Relaxed point defects in ScAl3N4 (Cm)

Each is one defect in a periodic cell, named by the atoms that it adds and removes. Nearby atoms may have rearranged, and its site needn't be the most stable one. Unless it was free, the lattice is the bulk crystal's, which may come from another functional.

One interstitial Al atom (Al28N36Sc9, charge +3), loosely relaxed in r2SCAN:
73
Lattice="0 -9.6155 0 8.8607 0 4.8887 -8.4851 -4.8078 4.9062" pbc="T T T"
Sc -1.792 -9.617 1.144
N 0.067 -4.799 1.149
N 0.173 -8.163 1.179
N 0.174 -1.434 1.18
Al 1.985 -7.948 2.012
Al 1.758 -4.799 1.979
Al 2.001 -1.65 2.021
Al -1.34 -4.797 2.356
Al -0.492 -7.93 2.869
Al -0.478 -1.668 2.873
N 4.373 -7.99 3.209
N 4.361 -1.605 3.198
N 4.542 -4.799 3.345
N -1.086 -9.609 3.398
N -1.116 -6.337 3.442
N -1.109 -3.26 3.444
N -4.577 -9.606 3.793
N 1.212 -7.961 3.834
N -4.454 -6.435 3.825
N -4.451 -3.159 3.824
N 1.219 -1.638 3.839
N 6.98 -9.609 3.926
N 1.387 -4.8 3.88
Al 5.995 -7.955 4.194
Al -5.267 -4.797 4.237
Al 5.987 -1.643 4.183
Al -5.434 -11.207 4.365
Al -5.434 -8.006 4.363
Al 6.145 -4.798 4.351
Al 0.451 -6.263 4.542
Al 0.458 -3.335 4.548
Al 0.563 -9.606 4.634
Sc -2.698 -9.606 4.743
Sc -2.635 -6.406 4.846
Sc -2.631 -3.19 4.845
Sc 3.12 -7.953 4.879
Sc 8.802 -6.474 4.88
Sc 3.185 -4.8 4.893
Sc 8.803 -3.122 4.881
Sc 3.133 -1.645 4.89
Al -7.663 -4.799 5.176
N -2.621 -11.174 6.014
N 2.837 -9.604 5.992
N -2.621 -8.039 6.014
N 5.484 -11.115 6.074
N 5.501 -8.1 6.087
N 3.093 -6.391 6.123
N -2.599 -4.798 6.081
N 3.088 -3.213 6.124
N -5.813 -4.798 6.181
N -5.769 -11.167 6.276
N -5.768 -8.049 6.273
N 5.781 -4.797 6.301
N -0.043 -9.606 6.4
N -0.006 -6.384 6.389
N -0.007 -3.214 6.392
Al 4.506 -9.603 6.835
Al -0.974 -11.204 6.906
Al -0.974 -8.007 6.906
Al 4.843 -6.44 6.858
Al 4.838 -3.158 6.856
Al -0.945 -4.799 6.994
Al -4.062 -11.145 7.18
Al -4.064 -8.072 7.177
Al -4.08 -4.793 7.152
Al 1.683 -12.817 7.337
Al 1.686 -6.397 7.335
Al 1.608 -9.607 7.374
N 1.773 -11.225 8.337
N 1.771 -7.989 8.336
N 1.835 -4.799 8.378
N -1.488 -11.224 8.735
N -1.489 -7.986 8.734

One interstitial Al atom (Al28N36Sc9, charge +1), loosely relaxed in r2SCAN:
73
Lattice="0 -9.6155 0 8.8607 0 4.8887 -8.4851 -4.8078 4.9062" pbc="T T T"
Sc 0.027 -6.453 0.101
Sc 0.029 -3.112 0.102
N 0.02 -4.783 1.212
N 2.656 -9.591 1.477
N 0.005 -8.118 1.467
N 0.003 -1.45 1.464
Al 1.709 -4.784 2.042
Al 1.882 -7.944 2.158
Al -1.76 -7.795 2.2
Al -1.764 -1.777 2.195
Al 1.883 -1.622 2.155
Al -1.402 -4.785 2.433
N -2.08 -9.594 2.707
Al -0.24 -9.595 2.776
N 4.5 -7.973 3.29
N 4.497 -1.595 3.29
N -1.331 -6.419 3.391
N 4.515 -4.785 3.443
N -1.331 -3.149 3.39
N -4.544 -12.812 3.932
N -4.557 -9.592 3.934
N 7.001 -9.593 3.883
N -4.544 -6.372 3.933
N 7.08 -6.395 3.933
N 1.138 -4.781 3.862
N 7.079 -3.174 3.934
N 1.472 -7.896 4.007
N 1.463 -1.66 4.004
Al 6.085 -7.957 4.284
Al 6.083 -1.612 4.283
Al 0.336 -6.426 4.418
Al 0.335 -3.138 4.418
Al -5.421 -11.193 4.451
Al -5.421 -7.992 4.451
Al -5.474 -4.785 4.459
Al 6.138 -4.784 4.45
Sc -2.517 -9.592 4.796
Sc 2.962 -4.786 4.848
Sc -2.714 -12.781 4.932
Al 0.844 -9.584 4.858
Sc 8.796 -9.589 4.887
Sc -2.714 -6.406 4.933
Sc 3.306 -7.925 5.014
Sc 3.3 -1.643 5.011
N -2.612 -11.135 6.107
N 3.028 -9.593 6.143
N -2.613 -8.051 6.108
N 5.483 -7.828 6.127
N -2.643 -4.786 6.104
N 5.478 -1.742 6.125
N 3.038 -6.293 6.166
N 3.035 -3.277 6.162
N -0.058 -12.788 6.355
N -5.818 -11.169 6.364
N -5.82 -8.014 6.363
N -0.056 -6.396 6.356
N 5.753 -4.784 6.378
N 0.063 -9.593 6.57
Al -0.971 -4.785 6.918
Al -0.939 -11.172 6.978
Al 4.898 -9.593 6.982
Al -0.94 -8.012 6.978
Al 4.695 -6.276 6.953
Al 4.693 -3.293 6.951
Al 1.634 -12.808 7.326
Al -4.068 -11.142 7.266
Al -4.07 -8.043 7.267
Al 1.636 -6.379 7.326
Al -4.088 -4.784 7.258
Al 1.748 -9.594 7.484
N 1.794 -11.244 8.406
N 1.795 -7.945 8.405
N 1.743 -4.786 8.373

One interstitial Al atom (Al28N36Sc9, charge -1), loosely relaxed in r2SCAN:
73
Lattice="0 -9.6155 0 8.8607 0 4.8887 -8.4851 -4.8078 4.9062" pbc="T T T"
Sc 0.109 -0.037 0.088
N -0.09 -7.97 1.229
N -0.244 -1.751 1.163
N 0.024 -4.807 1.293
N 2.644 -6.417 1.48
N 2.642 -3.213 1.482
Al 1.439 -1.761 1.963
Al 3.404 -9.554 2.085
Al 1.551 -7.95 2.139
Al 1.712 -4.811 2.094
Al -1.519 -11.242 2.468
Al -1.432 -7.98 2.509
Al -1.448 -4.791 2.453
N 4.665 -1.494 3.326
N -1.324 -9.628 3.426
N 4.485 -4.779 3.392
N 4.837 -7.921 3.496
N -1.416 -6.372 3.494
N -1.418 -3.201 3.489
N -4.622 -6.405 3.811
N -4.659 -3.217 3.816
N 1.139 -1.612 3.819
N -4.536 -9.603 3.909
N 7.073 -9.59 3.912
N 1.038 -7.933 3.938
N 1.177 -4.782 3.938
Al -5.567 -4.839 4.233
Al -5.439 -11.203 4.422
Al 0.288 -9.601 4.41
Al -5.453 -8.006 4.429
Al 6.106 -4.793 4.402
Al 0.217 -6.363 4.485
Al 0.243 -3.178 4.45
Al 6.224 -1.633 4.528
Sc 3.064 -8.078 4.635
Al 6.314 -7.888 4.61
Sc 3.064 -11.115 4.711
Sc -8.424 -11.184 4.934
Sc -2.719 -9.599 4.917
Sc 3.037 -4.799 4.896
Sc -2.863 -12.93 5.037
Sc -2.845 -6.238 5.032
N -6.469 -5.071 5.869
N 3.104 -9.575 6.036
N 3.187 -6.48 5.991
N 3.177 -3.111 5.983
N -2.638 -11.225 6.118
N -2.659 -7.956 6.09
N -1.901 -4.763 6.076
N -0.046 -9.593 6.343
N 5.734 -4.789 6.322
N 0.152 -12.636 6.355
N 5.695 -11.185 6.367
N 5.781 -8.009 6.426
N 0.125 -6.524 6.385
Al -0.933 -11.193 6.941
Al 4.766 -9.581 6.922
Al -0.962 -7.985 6.905
Al 4.817 -6.424 6.894
Al 4.792 -3.177 6.893
Al -0.324 -4.774 7.011
Al 1.812 -12.672 7.221
Al 1.693 -9.589 7.243
Al 1.804 -6.521 7.212
Al -4.049 -11.223 7.318
Al -4.067 -7.976 7.291
Al -2.868 -4.681 7.599
N 1.625 -4.778 8.034
N 1.84 -11.146 8.31
N 1.819 -8.035 8.319
N -1.351 -11.12 8.823
N -1.489 -8.021 8.761
Sc 0.313 -8.109 9.739

One interstitial Al atom (Al28N36Sc9, charge -3), loosely relaxed in r2SCAN:
73
Lattice="0 -9.6155 0 8.8607 0 4.8887 -8.4851 -4.8078 4.9062" pbc="T T T"
Sc 0.09 -6.392 0.094
N -0.177 -8.081 1.229
N -0.254 -4.697 1.196
N -0.11 -1.509 1.324
N 2.63 -9.546 1.485
Al 1.566 -7.961 2.022
Al 3.411 -5.985 2.02
Al 1.494 -4.603 2.045
Al 1.607 -1.51 2.056
Al -1.535 -11.19 2.48
Al -1.485 -8.048 2.526
Al 4.394 -3.494 2.461
Al -1.472 -4.77 2.573
N 4.481 -1.731 3.36
N -1.457 -9.628 3.536
N -1.368 -6.428 3.474
N -1.467 -3.147 3.542
N 4.859 -8.223 3.553
N 4.944 -4.879 3.664
N -4.682 -12.788 3.828
N -4.682 -9.598 3.785
N 1.158 -11.207 3.922
N 1.091 -8.03 3.857
N -4.559 -6.398 3.89
N 0.965 -4.755 3.868
N 7.109 -6.514 3.96
Al -5.606 -11.184 4.235
Al -5.528 -7.976 4.335
Al 0.222 -9.605 4.441
Al 0.255 -6.409 4.416
Al -5.464 -4.807 4.42
Al 6.128 -1.677 4.394
Al 0.196 -3.178 4.471
Al 6.343 -8.191 4.647
Sc 3.109 -7.891 4.602
Sc 3.051 -4.889 4.573
Al 6.438 -4.757 4.703
Sc -8.461 -4.836 4.91
Sc 3.039 -1.625 4.857
Sc -8.353 -7.895 4.961
Sc -2.772 -6.476 4.955
Sc -2.909 -12.705 5.083
Sc -2.912 -9.784 5.121
N -6.537 -11.18 5.88
N 3.141 -9.538 5.932
N 3.112 -6.396 6.002
N 3.154 -3.3 5.973
N -6.232 -7.826 6.082
N -2.666 -4.823 6.112
N -2.046 -11.287 6.209
N -2.664 -8.084 6.169
N 0.07 -9.523 6.335
N -0.068 -6.429 6.328
N 5.678 -1.607 6.318
N 5.734 -8.013 6.44
N 0.099 -3.357 6.37
N 5.756 -4.81 6.498
Al 4.746 -9.589 6.876
Al 4.764 -6.393 6.91
Al -0.96 -4.836 6.93
Al 4.766 -3.237 6.899
Al -0.421 -11.251 7.044
Al -0.948 -8.044 6.971
Al 1.757 -9.514 7.147
Al 1.682 -6.409 7.185
Al 1.782 -3.326 7.198
Al -4.053 -4.865 7.344
Al -2.976 -11.345 7.798
N 1.606 -11.218 8.017
N 1.779 -7.979 8.182
N 1.825 -4.862 8.287
N -1.32 -7.98 8.835
N -1.361 -4.943 8.802

One interstitial Al atom (Al28N36Sc9, charge -2, atomic moments summing to 0.4 μB), loosely relaxed in r2SCAN:
73
Lattice="0 -9.6155 0 8.8607 0 4.8887 -8.4851 -4.8078 4.9062" pbc="T T T"
Sc 0.042 -0.078 0.03
Sc 0.079 -6.415 0.099
N -0.176 -8.116 1.226
N -0.198 -4.712 1.217
N -0.005 -1.624 1.332
N 2.579 -0.069 1.44
N 2.638 -3.243 1.493
Al 1.526 -4.79 2.024
Al 1.501 -8.122 2.089
Al 3.376 -6.632 2.065
Al 1.69 -1.644 2.112
Al -1.477 -11.232 2.482
Al -1.467 -8.051 2.539
Al -1.48 -4.776 2.533
N 4.489 -1.562 3.398
N -1.445 -9.657 3.53
N 4.835 -8.017 3.509
N -1.343 -6.408 3.464
N 4.845 -4.693 3.533
N -1.434 -3.187 3.536
N -4.667 -12.813 3.826
N -4.656 -9.633 3.828
N 1.006 -8.075 3.911
N -4.545 -6.417 3.915
N 1.085 -4.786 3.865
N 7.114 -0.047 3.924
N 1.175 -11.231 3.96
N 7.075 -6.383 3.955
Al -5.601 -11.22 4.238
Al -5.451 -8.016 4.434
Al 0.271 -6.418 4.434
Al -5.466 -4.824 4.42
Al 6.121 -1.579 4.416
Al 0.206 -9.645 4.495
Al 0.232 -3.216 4.469
Al 6.316 -8.088 4.624
Sc 3.046 -7.915 4.616
Sc 3.088 -4.918 4.629
Al 6.332 -4.679 4.646
Sc 3.046 -11.22 4.907
Sc -8.454 -7.952 4.921
Sc -2.742 -6.397 4.945
Sc -2.884 -12.663 5.1
Sc -2.883 -9.753 5.076
N -6.539 -11.171 5.867
N 3.172 -9.528 5.984
N 3.109 -6.418 6.031
N 3.166 -3.306 5.983
N -2.652 -8.031 6.127
N -2.66 -4.772 6.138
N -1.969 -11.189 6.159
N 5.715 -1.607 6.336
N 0.116 -9.474 6.393
N 5.753 -8.006 6.45
N -0.052 -6.402 6.358
N 0.108 -3.345 6.37
N 5.741 -4.816 6.453
Al 4.789 -9.59 6.905
Al -0.947 -8.006 6.948
Al 4.766 -6.417 6.927
Al 4.778 -3.233 6.908
Al -0.367 -11.215 7.042
Al -0.956 -4.801 6.955
Al 1.797 -9.493 7.211
Al 1.696 -6.415 7.236
Al 1.787 -3.335 7.203
Al -4.095 -14.337 7.319
Al -4.048 -8.019 7.347
Al -2.932 -11.144 7.711
N 1.605 -11.225 8.024
N 1.833 -7.969 8.311
N 1.819 -4.856 8.297
N -1.369 -7.915 8.819

One interstitial Al atom (Al28N36Sc9, atomic moments summing to 0.6 μB), loosely relaxed in r2SCAN:
73
Lattice="0 -9.6155 0 8.8607 0 4.8887 -8.4851 -4.8078 4.9062" pbc="T T T"
Sc 0.029 -6.51 0.094
Sc 0.029 -3.034 0.08
N 0.009 -4.779 1.18
N 2.664 -9.592 1.483
N 0.007 -8.128 1.526
N 0.008 -1.446 1.546
Al 1.685 -4.782 2.023
Al 1.859 -7.951 2.162
Al -1.745 -7.792 2.208
Al -1.745 -1.78 2.211
Al 1.861 -1.616 2.165
Al -1.389 -4.784 2.415
N -2.091 -9.592 2.722
Al -0.249 -9.592 2.742
N 4.494 -7.971 3.296
N 4.499 -1.598 3.295
N -1.335 -6.407 3.398
N 4.507 -4.786 3.444
N -1.336 -3.163 3.403
N 6.962 -9.587 3.848
N -4.539 -12.808 3.929
N -4.543 -9.592 3.95
N -4.54 -6.374 3.932
N 7.067 -6.387 3.927
N 1.137 -4.781 3.857
N 7.06 -3.19 3.923
N 1.473 -7.9 4.025
N 1.47 -1.659 4.029
Al 6.087 -7.952 4.281
Al 6.095 -1.616 4.28
Al 0.333 -6.428 4.415
Al 6.14 -4.786 4.448
Al 0.335 -3.137 4.418
Al -5.419 -11.189 4.452
Al -5.419 -7.996 4.453
Al -5.471 -4.783 4.461
Sc -2.504 -9.594 4.802
Al 0.797 -9.586 4.844
Sc -2.717 -12.778 4.933
Sc -2.716 -6.408 4.932
Sc 2.958 -4.787 4.851
Sc 3.304 -7.934 5.023
Sc 3.306 -1.631 5.016
N -2.616 -11.137 6.114
N -2.616 -8.05 6.111
N 5.496 -7.821 6.131
N -2.654 -4.786 6.096
N 5.499 -1.748 6.129
N 3.069 -9.593 6.167
N 3.036 -6.297 6.166
N 3.043 -3.271 6.156
N -0.062 -6.396 6.349
N -0.06 -12.788 6.352
N -5.826 -11.174 6.365
N -5.823 -8.009 6.367
N 5.751 -4.786 6.377
N 0.065 -9.593 6.575
Al -0.982 -4.785 6.907
Al 4.7 -3.291 6.947
Al -0.943 -11.173 6.983
Al 4.913 -9.593 6.993
Al -0.943 -8.011 6.983
Al 4.696 -6.277 6.95
Al 1.641 -12.796 7.33
Al -4.078 -11.144 7.269
Al -4.075 -8.042 7.27
Al 1.632 -6.385 7.344
Al -4.088 -4.785 7.266
Al 1.757 -9.595 7.479
N 1.786 -4.774 8.336
N 1.811 -11.231 8.395
N 1.816 -7.962 8.391
Sc 0.306 -4.809 9.693

One interstitial Al atom (Al28N36Sc9, charge +2, atomic moments summing to 0.7 μB), loosely relaxed in r2SCAN:
73
Lattice="0 -9.6155 0 8.8607 0 4.8887 -8.4851 -4.8078 4.9062" pbc="T T T"
Sc -1.755 -9.604 1.209
N 0.245 -8.13 1.22
N 0.059 -4.798 1.157
N 0.242 -1.465 1.222
Al 2.04 -7.941 2.05
Al 1.754 -4.799 1.981
Al 2.04 -1.657 2.051
Al -1.337 -4.798 2.375
Al -0.442 -7.937 2.896
Al -0.436 -1.662 2.902
N 4.349 -7.985 3.184
N 4.351 -1.61 3.185
N -1.035 -9.609 3.445
N 4.545 -4.798 3.353
N -1.103 -6.344 3.455
N -1.099 -3.254 3.457
N -4.588 -9.606 3.783
N -4.468 -6.434 3.832
N -4.467 -3.163 3.833
N 6.927 -9.604 3.903
N 1.247 -7.954 3.87
N 1.378 -4.802 3.882
N 1.248 -1.649 3.872
Al 5.975 -7.965 4.204
Al 5.977 -1.629 4.209
Al -5.285 -4.799 4.263
Al -5.44 -11.201 4.371
Al -5.441 -8.012 4.37
Al 6.139 -4.797 4.367
Al 0.468 -6.274 4.565
Al 0.472 -3.33 4.569
Sc -2.688 -9.608 4.719
Al 0.652 -9.607 4.699
Sc -2.637 -6.411 4.839
Sc -2.636 -3.185 4.839
Sc 3.183 -7.946 4.931
Sc 8.789 -6.489 4.906
Sc 3.168 -4.799 4.89
Sc 8.787 -3.107 4.906
Sc 3.185 -1.657 4.932
Al -7.686 -4.797 5.227
N -2.619 -11.168 6.009
N 2.792 -9.609 5.998
N 5.355 -8.056 6.027
N -2.62 -8.045 6.007
N 5.352 -1.543 6.028
N 3.037 -6.357 6.141
N -2.606 -4.798 6.058
N 3.038 -3.244 6.144
N -5.796 -4.8 6.195
N -5.755 -11.149 6.28
N -5.755 -8.063 6.279
N 5.772 -4.8 6.32
N -0.024 -12.83 6.407
N -0.048 -9.605 6.437
N -0.023 -6.383 6.405
Al 4.53 -9.607 6.818
Al -0.983 -11.2 6.921
Al -0.984 -8.01 6.92
Al 4.796 -6.427 6.858
Al 4.799 -3.172 6.86
Al -0.97 -4.799 7.004
Al -4.056 -11.136 7.178
Al -4.055 -8.075 7.179
Al -4.071 -4.798 7.152
Al 1.656 -12.827 7.367
Al 1.602 -9.606 7.404
Al 1.656 -6.386 7.366
N 1.761 -11.228 8.358
N 1.759 -7.984 8.359
N 1.809 -4.799 8.421
N -1.503 -11.227 8.748
N -1.504 -7.984 8.746
